Relaxed surfaces of BC14NSi16 (P1)

Miller indices refer to the conventional cell with roughly a = 6.2 Å, b = 12.4 Å, c = 4.4 Å, alpha = 90.0°, beta = 90.0°, gamma = 90.0°. A slab's termination, or an adsorbate's site, needn't be the most stable one. Unless it was free, the lattice is the bulk crystal's, which may come from another functional.

A (010) slab (1 B, 14 C, 1 N and 16 Si atoms), relaxed in r2SCAN with the first 16 atoms held:
32
Lattice="4.3618 0 0 -0.0008 6.1791 0 0 0 24.5833" pbc="T T F"
C 0.001 3.079 9.944
C 0 6.168 9.945
Si 1.087 1.533 9.953
Si 1.091 4.625 9.956
C 2.183 1.533 11.484
Si 3.268 3.08 11.495
C 2.181 4.624 11.486
Si 3.273 6.167 11.491
Si 1.084 1.536 13.036
C 0.002 3.079 13.023
Si 1.088 4.621 13.037
C -0.001 6.168 13.009
C 2.188 1.559 14.568
Si 3.283 3.079 14.57
C 2.183 4.598 14.564
Si 3.26 6.167 14.561
C 0.047 3.079 6.884
C 0.046 6.168 6.883
Si 0.889 1.534 7.11
Si 0.889 4.623 7.111
C 2.219 1.534 8.388
Si 3.282 3.079 8.353
C 2.218 4.624 8.389
Si 3.282 6.168 8.352
Si 1.11 1.558 16.116
C 0.038 3.065 16.152
Si 1.118 4.59 16.179
B 0.059 6.175 16.21
Si 3.083 3.102 17.419
N 2.259 1.582 17.546
Si 3.026 6.165 17.465
C 2.193 4.596 17.743

A (010) slab (1 B, 14 C, 1 N and 16 Si atoms), relaxed in r2SCAN with the first 16 atoms held:
32
Lattice="4.3618 0 0 -0.0008 6.1791 0 0 0 24.5479" pbc="T T F"
C 2.184 1.534 9.931
C 2.181 4.624 9.944
Si 3.271 3.079 9.953
Si 3.276 6.168 9.959
Si 1.087 1.533 11.492
C 0.001 3.079 11.484
Si 1.091 4.625 11.496
C 0 6.168 11.485
C 2.183 1.533 13.024
Si 3.268 3.08 13.035
C 2.181 4.624 13.026
Si 3.273 6.167 13.031
C -0.001 6.168 14.549
Si 1.084 1.536 14.576
C 0.002 3.079 14.562
Si 1.088 4.621 14.577
C 2.21 4.624 6.857
N 2.258 1.534 7.023
Si 3.07 3.085 7.09
Si 3.076 6.162 7.081
C 0.034 0.002 8.382
Si 1.105 1.533 8.407
C 0.033 3.065 8.379
Si 1.114 4.624 8.353
C 2.212 1.544 16.101
C 2.212 4.613 16.103
Si 3.295 3.078 16.158
Si 3.271 6.169 16.168
Si 0.938 1.59 17.444
Si 0.937 4.567 17.445
C 0.024 3.078 17.631
B 0.055 6.168 17.78

A (20-1) slab (5 B, 70 C, 5 N and 80 Si atoms), relaxed in r2SCAN with the first 64 atoms held:
160
Lattice="10.6897 0 0 -0.0089 12.3566 0 0 0 24.4708" pbc="T T F"
C 1.771 0.025 10.039
B 7.126 0.027 10.012
C 4.423 1.589 10.047
N 9.811 1.602 9.997
C 1.759 3.095 10.041
C 7.121 3.113 10.015
C 4.44 4.639 10.026
C 9.787 4.627 10.028
C 1.768 6.179 10.024
C 7.112 6.181 10.024
C 4.441 7.722 10.022
C 9.786 7.72 10.023
C 7.112 9.244 10.02
C 1.769 9.258 10.02
C 4.428 10.799 10.039
C 9.805 10.803 10.001
Si 7.119 0.008 11.929
Si 4.466 1.558 11.918
Si 9.772 1.572 11.93
Si 1.763 3.114 11.912
Si 7.105 3.105 11.918
Si 4.437 4.651 11.916
Si 9.786 4.657 11.92
Si 1.761 6.191 11.913
Si 7.111 6.194 11.914
Si 4.435 7.733 11.91
Si 9.783 7.729 11.915
Si 1.76 9.274 11.905
Si 7.106 9.275 11.91
Si 4.447 10.808 11.915
Si 9.772 10.799 11.903
Si 1.77 12.337 11.907
B 10.685 0.03 12.533
N 2.681 1.606 12.518
C 10.68 3.117 12.536
C 2.657 4.63 12.549
C 8 4.643 12.547
C 5.327 6.183 12.545
C 10.672 6.184 12.545
C 2.655 7.723 12.544
C 8 7.725 12.543
C 10.671 9.248 12.541
C 5.329 9.262 12.542
C 2.675 10.807 12.522
C 5.331 0.029 12.56
C 7.982 1.593 12.568
C 5.318 3.099 12.563
C 7.987 10.803 12.56
Si 10.678 0.011 14.45
Si 8.025 1.562 14.439
Si 5.322 3.118 14.434
Si 10.664 3.109 14.439
Si 2.655 4.661 14.441
Si 7.996 4.655 14.438
Si 5.32 6.194 14.435
Si 10.67 6.197 14.435
Si 2.652 7.733 14.436
Si 7.994 7.737 14.431
Si 5.319 9.278 14.426
Si 10.666 9.279 14.432
Si 2.642 10.803 14.424
Si 8.006 10.811 14.436
Si 5.329 12.341 14.428
Si 2.642 1.576 14.452
Si 8.01 7.712 6.54
Si 0.013 0.097 6.643
Si 5.343 3.034 6.639
Si 10.656 3.011 6.611
Si 2.676 7.719 6.557
Si 5.661 0.189 6.704
Si 7.883 1.456 6.857
B 3.705 0.059 7.138
Si 2.612 1.606 7.123
Si 5.325 6.194 7.143
Si 2.695 10.807 7.105
Si 8.006 4.607 7.195
Si 2.649 4.658 7.217
Si 10.672 6.182 7.178
Si 0.011 9.269 7.193
Si 5.341 9.302 7.192
Si 8.077 10.817 7.215
C 8.854 3.015 7.427
C 0.848 4.611 7.439
C 6.202 4.629 7.446
C 0.885 10.835 7.433
C 6.272 10.839 7.402
C 8.938 0.018 7.497
C 3.561 3.125 7.481
C 3.54 6.202 7.477
C 8.884 6.178 7.452
C 0.905 7.723 7.462
C 6.243 7.746 7.465
C 3.549 9.239 7.487
C 8.911 9.233 7.456
C 0.85 1.569 7.567
N 6.236 1.655 7.692
Si 8.874 3.106 9.344
Si 3.57 0.011 9.359
Si 8.93 0.001 9.395
Si 0.884 1.564 9.407
Si 3.541 3.114 9.416
Si 0.867 4.637 9.405
Si 6.226 4.643 9.401
Si 3.546 6.186 9.414
Si 8.889 6.175 9.399
Si 0.883 7.72 9.412
Si 6.233 7.716 9.415
Si 3.54 9.255 9.419
Si 8.893 9.262 9.412
Si 0.884 10.819 9.41
Si 6.214 10.799 9.429
Si 6.209 1.593 9.463
N 6.252 1.578 14.948
C 0.867 1.594 15.003
C 3.558 3.109 14.983
C 8.887 3.103 15.034
C 0.865 4.648 15.04
C 3.548 6.192 14.989
C 8.891 6.195 14.995
C 0.85 7.738 15.047
C 6.194 7.736 15.046
C 3.547 9.258 14.993
C 8.896 9.273 14.993
C 0.835 10.807 15.04
C 6.249 10.825 15.016
B 3.526 0.015 15.131
C 8.866 0.021 15.064
C 6.203 4.636 15.054
Si 0.986 1.603 16.917
Si 3.628 3.085 16.935
Si 3.623 6.186 16.91
Si 8.965 6.169 16.912
Si 3.647 9.31 16.924
Si 8.998 9.317 16.907
Si 9.157 0.081 17.019
Si 6.29 1.663 16.992
Si 9.024 3.048 16.982
Si 6.293 10.728 16.989
Si 1.029 4.681 17.139
Si 1.072 10.802 17.052
Si 6.398 4.659 17.166
Si 1.063 7.725 17.16
C 4.59 7.734 17.216
Si 6.41 7.695 17.184
C 9.928 7.737 17.223
B 7.263 0.025 17.298
C 1.943 0.053 17.282
C 4.571 4.645 17.262
C 9.905 4.631 17.302
C 9.966 10.85 17.318
Si 3.731 0.031 17.442
N 9.966 1.588 17.373
C 1.876 3.11 17.394
C 7.263 3.102 17.422
C 7.261 9.25 17.428
C 4.563 1.619 17.471
C 1.926 6.196 17.529
C 1.929 9.273 17.461
C 4.541 10.796 17.485
C 7.276 6.175 17.558

A (20-1) slab (5 B, 70 C, 5 N and 80 Si atoms), relaxed in r2SCAN with the first 64 atoms held:
160
Lattice="10.6897 0 0 -0.0089 12.3566 0 0 0 24.4708" pbc="T T F"
C 1.771 0.025 10.039
B 7.126 0.027 10.012
C 4.423 1.589 10.047
N 9.811 1.602 9.997
C 1.759 3.095 10.041
C 7.121 3.113 10.015
C 4.44 4.639 10.026
C 9.787 4.627 10.028
C 1.768 6.179 10.024
C 7.112 6.181 10.024
C 4.441 7.722 10.022
C 9.786 7.72 10.023
C 7.112 9.244 10.02
C 1.769 9.258 10.02
C 4.428 10.799 10.039
C 9.805 10.803 10.001
Si 7.119 0.008 11.929
Si 4.466 1.558 11.918
Si 9.772 1.572 11.93
Si 1.763 3.114 11.912
Si 7.105 3.105 11.918
Si 4.437 4.651 11.916
Si 9.786 4.657 11.92
Si 1.761 6.191 11.913
Si 7.111 6.194 11.914
Si 4.435 7.733 11.91
Si 9.783 7.729 11.915
Si 1.76 9.274 11.905
Si 7.106 9.275 11.91
Si 4.447 10.808 11.915
Si 9.772 10.799 11.903
Si 1.77 12.337 11.907
B 10.685 0.03 12.533
N 2.681 1.606 12.518
C 10.68 3.117 12.536
C 2.657 4.63 12.549
C 8 4.643 12.547
C 5.327 6.183 12.545
C 10.672 6.184 12.545
C 2.655 7.723 12.544
C 8 7.725 12.543
C 10.671 9.248 12.541
C 5.329 9.262 12.542
C 2.675 10.807 12.522
C 5.331 0.029 12.56
C 7.982 1.593 12.568
C 5.318 3.099 12.563
C 7.987 10.803 12.56
Si 10.678 0.011 14.45
Si 8.025 1.562 14.439
Si 5.322 3.118 14.434
Si 10.664 3.109 14.439
Si 2.655 4.661 14.441
Si 7.996 4.655 14.438
Si 5.32 6.194 14.435
Si 10.67 6.197 14.435
Si 2.652 7.733 14.436
Si 7.994 7.737 14.431
Si 5.319 9.278 14.426
Si 10.666 9.279 14.432
Si 2.642 10.803 14.424
Si 8.006 10.811 14.436
Si 5.329 12.341 14.428
Si 2.642 1.576 14.452
Si 8.005 7.713 6.542
Si 5.344 3.031 6.638
Si 10.653 3.01 6.62
Si 2.672 7.718 6.559
Si 0.007 0.096 6.675
Si 5.65 0.186 6.712
Si 7.88 1.461 6.834
Si 2.614 1.606 7.126
Si 5.326 6.192 7.137
Si 2.692 10.808 7.107
B 3.702 0.059 7.154
Si 8.005 4.606 7.193
Si 2.651 4.658 7.216
Si 10.671 6.18 7.173
Si 0.006 9.269 7.179
Si 5.338 9.3 7.188
Si 8.072 10.816 7.214
C 8.855 3.019 7.433
C 0.849 4.61 7.441
C 6.203 4.626 7.448
C 0.882 10.837 7.432
C 6.27 10.839 7.4
C 8.933 0.019 7.496
C 3.561 3.127 7.481
C 3.541 6.203 7.477
C 8.883 6.178 7.453
C 0.9 7.722 7.457
C 6.239 7.744 7.462
C 3.546 9.238 7.483
C 8.906 9.233 7.456
C 0.85 1.57 7.569
N 6.236 1.653 7.689
Si 8.876 3.105 9.349
Si 3.57 0.012 9.356
Si 8.93 0.001 9.396
Si 0.886 1.563 9.41
Si 3.542 3.113 9.417
Si 0.868 4.636 9.407
Si 6.225 4.642 9.402
Si 3.547 6.187 9.416
Si 8.889 6.177 9.403
Si 0.881 7.72 9.41
Si 6.231 7.716 9.414
Si 3.541 9.255 9.416
Si 8.893 9.262 9.412
Si 0.885 10.819 9.41
Si 6.213 10.799 9.428
Si 6.209 1.593 9.46
N 6.243 1.572 14.94
C 0.863 1.589 15.023
C 3.551 3.114 14.988
C 8.878 3.104 15.044
C 6.213 4.637 15.038
C 0.872 4.652 15.024
C 3.544 6.193 15.013
C 8.891 6.195 15.019
C 0.869 7.737 15.017
C 6.213 7.737 15.026
C 3.543 9.253 15
C 8.891 9.271 15.014
C 0.845 10.805 15.034
C 6.244 10.828 15.017
B 3.554 0.022 15.113
C 8.86 0.018 15.06
Si 6.193 1.632 16.944
Si 9.057 0.062 17.026
Si 0.879 1.577 16.976
Si 8.92 3.036 17.017
Si 3.521 3.092 16.952
Si 0.884 4.64 17.036
Si 3.548 6.169 16.994
Si 8.889 6.157 16.999
Si 0.894 7.724 17.005
Si 6.25 7.682 17.046
Si 3.554 9.271 16.953
Si 8.909 9.294 16.969
Si 6.183 10.736 16.99
Si 6.252 4.619 17.073
Si 0.933 10.812 17.051
B 7.163 0.016 17.313
C 4.453 7.717 17.33
C 9.79 7.725 17.341
C 1.777 0.035 17.415
Si 3.567 0 17.414
C 4.435 1.569 17.359
N 9.858 1.573 17.383
C 1.761 3.097 17.4
C 7.139 3.072 17.411
C 4.442 4.619 17.353
C 9.787 4.6 17.378
C 1.776 6.183 17.392
C 7.13 6.155 17.437
C 7.129 9.232 17.365
C 1.796 9.26 17.377
C 9.843 10.834 17.373
C 4.42 10.791 17.453

A (12-1) slab (4 B, 56 C, 4 N and 64 Si atoms), relaxed in r2SCAN with the first 64 atoms held:
128
Lattice="7.5631 0 0 -2.5473 14.2718 0 0 0 24.5734" pbc="T T F"
N 5.062 3.601 9.945
B 2.526 1.796 9.969
Si 4.416 1.755 9.997
Si -0.618 3.576 9.994
C -0.03 5.356 9.998
Si 1.869 5.357 9.984
C 2.502 7.134 9.988
Si 4.395 7.149 9.984
Si -0.654 8.92 9.983
C 5.021 8.914 9.988
C -0.022 10.694 9.991
Si 1.868 10.701 9.981
C 2.499 12.471 9.993
Si 4.385 12.482 9.983
Si -0.663 14.244 9.985
C 4.998 14.259 10.006
C 5.065 0.87 11.525
Si 6.938 0.88 11.54
C -0.016 2.697 11.531
Si 1.881 2.68 11.543
C 2.48 4.498 11.523
Si 4.38 4.479 11.529
Si -0.65 6.253 11.518
C 5.034 6.254 11.514
C -0.02 8.016 11.54
Si 1.869 8.034 11.526
C 2.498 9.805 11.532
Si 4.39 9.815 11.526
Si -0.655 11.591 11.531
C 5.018 11.586 11.532
C -0.027 13.35 11.541
Si 1.862 13.37 11.521
N 0.014 5.385 13.031
C 2.497 1.77 13.091
Si 4.4 1.756 13.071
Si -0.632 3.539 13.082
B 5.041 3.579 13.054
Si 1.897 5.359 13.08
C 2.485 7.14 13.083
Si 4.384 7.14 13.069
Si -0.653 8.932 13.069
C 5.017 8.917 13.074
C -0.027 10.698 13.074
Si 1.861 10.703 13.068
C 2.493 12.477 13.076
Si 4.383 12.484 13.067
Si -0.663 14.266 13.069
C 5.014 14.254 13.078
C 5.035 0.862 14.626
Si 6.924 0.882 14.607
C 0.017 2.653 14.61
Si 1.89 2.664 14.625
C 2.499 4.48 14.617
Si 4.396 4.463 14.628
Si -0.668 6.262 14.614
C 4.995 6.282 14.608
C -0.014 8.037 14.6
Si 1.865 8.037 14.604
C 2.495 9.8 14.625
Si 4.384 9.817 14.611
Si -0.658 11.598 14.611
C 5.013 11.588 14.617
C -0.03 13.369 14.617
Si 1.86 13.375 14.616
B 0.041 0.032 6.68
C 5.016 3.53 6.93
C -0.006 5.308 6.919
C 2.516 7.117 6.91
C 5.044 8.871 6.929
C -0.006 10.64 6.915
C 2.5 12.434 6.925
N 2.626 1.731 7.027
Si 1.849 0.169 7.121
Si 6.783 3.723 7.123
Si 1.741 5.547 7.136
Si 4.262 7.304 7.148
Si -0.773 9.071 7.146
Si 1.733 10.857 7.15
Si 4.266 12.623 7.084
Si 4.318 1.934 7.198
C 5.088 0.851 8.437
Si 6.973 0.869 8.37
C -0.008 2.674 8.416
Si 1.873 2.69 8.428
C 2.521 4.445 8.399
Si 4.388 4.463 8.362
Si -0.65 6.234 8.387
C 5.038 6.205 8.432
C -0.003 7.987 8.431
Si 1.875 8.022 8.392
C 2.519 9.777 8.427
Si 4.396 9.806 8.393
Si -0.653 11.579 8.373
C 5.032 11.571 8.42
C 0.009 13.336 8.413
Si 1.884 13.347 8.405
N 2.535 7.14 16.135
C 2.535 1.755 16.197
Si 4.406 1.76 16.22
C 5.038 3.519 16.206
Si 6.923 3.507 16.224
B -0.001 5.323 16.195
Si 1.893 5.332 16.214
Si 4.41 7.151 16.202
Si -0.639 8.911 16.206
C 5.04 8.898 16.169
C -0.004 10.668 16.17
Si 1.869 10.683 16.213
C 2.515 12.434 16.184
Si 4.389 12.473 16.208
C -2.531 14.23 16.166
Si -0.657 14.262 16.212
Si 6.818 1.025 17.466
Si 1.75 2.862 17.459
Si 4.291 4.632 17.455
Si -0.815 6.429 17.504
Si 1.743 8.188 17.461
Si 4.291 9.978 17.456
Si -0.773 11.759 17.451
Si 1.746 13.534 17.454
C 5.068 0.831 17.683
C 0.022 2.591 17.719
C 2.551 4.447 17.686
C 4.966 6.275 17.686
C 0.006 8.013 17.688
C 2.549 9.732 17.663
C 5.044 11.558 17.683
C -0.001 13.331 17.675

A (-121) slab (4 B, 56 C, 4 N and 64 Si atoms), relaxed in r2SCAN with the first 64 atoms held:
128
Lattice="7.5631 0 0 2.5184 14.2578 0 0 0 24.5705" pbc="T T F"
C 7.584 10.691 9.948
Si 6.934 12.457 9.95
Si 1.865 0.014 9.986
C 7.528 0.029 10
C 5.018 1.779 9.979
Si 6.917 1.791 9.972
C 2.513 3.554 9.965
Si 4.401 3.575 9.973
C 7.554 5.347 9.966
Si 1.879 5.354 9.968
C 5.035 7.127 9.963
Si 6.926 7.13 9.967
C 2.517 8.902 9.958
Si 4.403 8.915 9.963
Si 1.894 10.683 9.965
B 5.044 12.501 9.971
C 2.519 0.916 11.515
Si 4.397 0.912 11.517
Si 1.88 2.689 11.524
C 7.55 2.677 11.513
C 5.031 4.457 11.51
Si 6.923 4.467 11.515
C 2.511 6.235 11.507
Si 4.401 6.247 11.508
Si 1.879 8.029 11.502
C 7.554 8.002 11.494
C 5.016 9.785 11.512
Si 6.918 9.796 11.49
C 2.502 11.6 11.534
Si 4.399 11.582 11.524
N 7.58 13.425 11.522
Si 9.463 13.37 11.525
C 5.032 7.124 13.047
C 2.536 8.913 13.037
Si 1.886 10.679 13.038
Si 1.869 0.013 13.061
C 7.533 0.001 13.068
C 5.028 1.776 13.054
Si 6.916 1.797 13.062
C 2.506 3.569 13.054
Si 4.394 3.576 13.056
C 7.55 5.349 13.051
Si 1.878 5.352 13.055
Si 6.918 7.138 13.052
Si 4.409 8.905 13.054
B 7.559 10.723 13.059
C 4.999 12.509 13.089
Si 6.899 12.494 13.074
C 2.502 0.899 14.601
Si 4.395 0.911 14.613
Si 1.875 2.689 14.604
C 7.546 2.679 14.598
C 5.026 4.457 14.596
Si 6.916 4.469 14.597
C 2.506 6.224 14.583
Si 4.395 6.251 14.59
Si 1.87 8.018 14.578
C 7.531 8.007 14.601
C 5.017 9.822 14.622
Si 6.914 9.804 14.613
N 2.532 11.648 14.611
Si 4.415 11.593 14.613
C 7.552 13.395 14.604
Si 9.431 13.392 14.605
B 0.042 0.066 6.719
C 4.965 1.834 6.933
C 2.499 3.596 6.921
C 7.562 5.378 6.903
C 5.05 7.138 6.889
C 2.543 8.935 6.891
C 7.604 10.721 6.882
C 5.15 12.548 6.881
Si 6.74 1.679 7.08
Si 1.741 5.186 7.136
Si 6.796 6.962 7.128
Si 4.287 8.722 7.116
Si 9.343 10.52 7.115
Si 6.881 12.318 7.119
Si 4.378 14.107 7.069
Si 4.242 3.425 7.152
Si 4.428 11.591 8.349
Si 4.415 0.908 8.396
N 2.528 0.953 8.441
Si 1.867 2.7 8.374
C 7.559 2.69 8.418
C 5.051 4.484 8.42
Si 6.931 4.471 8.381
C 2.531 6.265 8.405
Si 4.41 6.251 8.375
Si 1.889 8.031 8.363
C 7.575 8.049 8.4
C 5.06 9.816 8.37
Si 6.937 9.819 8.352
C 2.54 11.609 8.391
C 7.596 13.418 8.435
Si 9.479 13.39 8.355
C 0.007 0.028 16.143
Si 1.884 0.032 16.199
C 5.046 1.828 16.159
Si 6.923 1.806 16.188
C 2.523 3.595 16.153
Si 4.399 3.588 16.191
Si 1.876 5.358 16.187
C 7.564 5.371 16.16
Si 6.913 7.127 16.19
C 5.05 7.157 16.173
Si 4.409 8.908 16.151
B 2.524 8.97 16.223
C 7.56 10.78 16.202
C 5.047 12.514 16.164
Si 6.928 12.525 16.207
Si 9.433 10.746 16.269
Si 4.279 0.751 17.446
Si 1.752 2.52 17.438
Si 6.789 4.291 17.438
Si 4.241 6.067 17.441
Si 6.829 9.645 17.425
Si 4.291 11.422 17.41
Si 1.704 7.841 17.517
N 5.126 9.916 17.536
Si 9.336 13.246 17.47
C 2.529 0.937 17.669
C 7.565 2.706 17.666
C 5.041 4.498 17.665
C 2.486 6.238 17.688
C 7.481 8.034 17.708
C 2.574 11.675 17.713
C 7.581 13.43 17.682
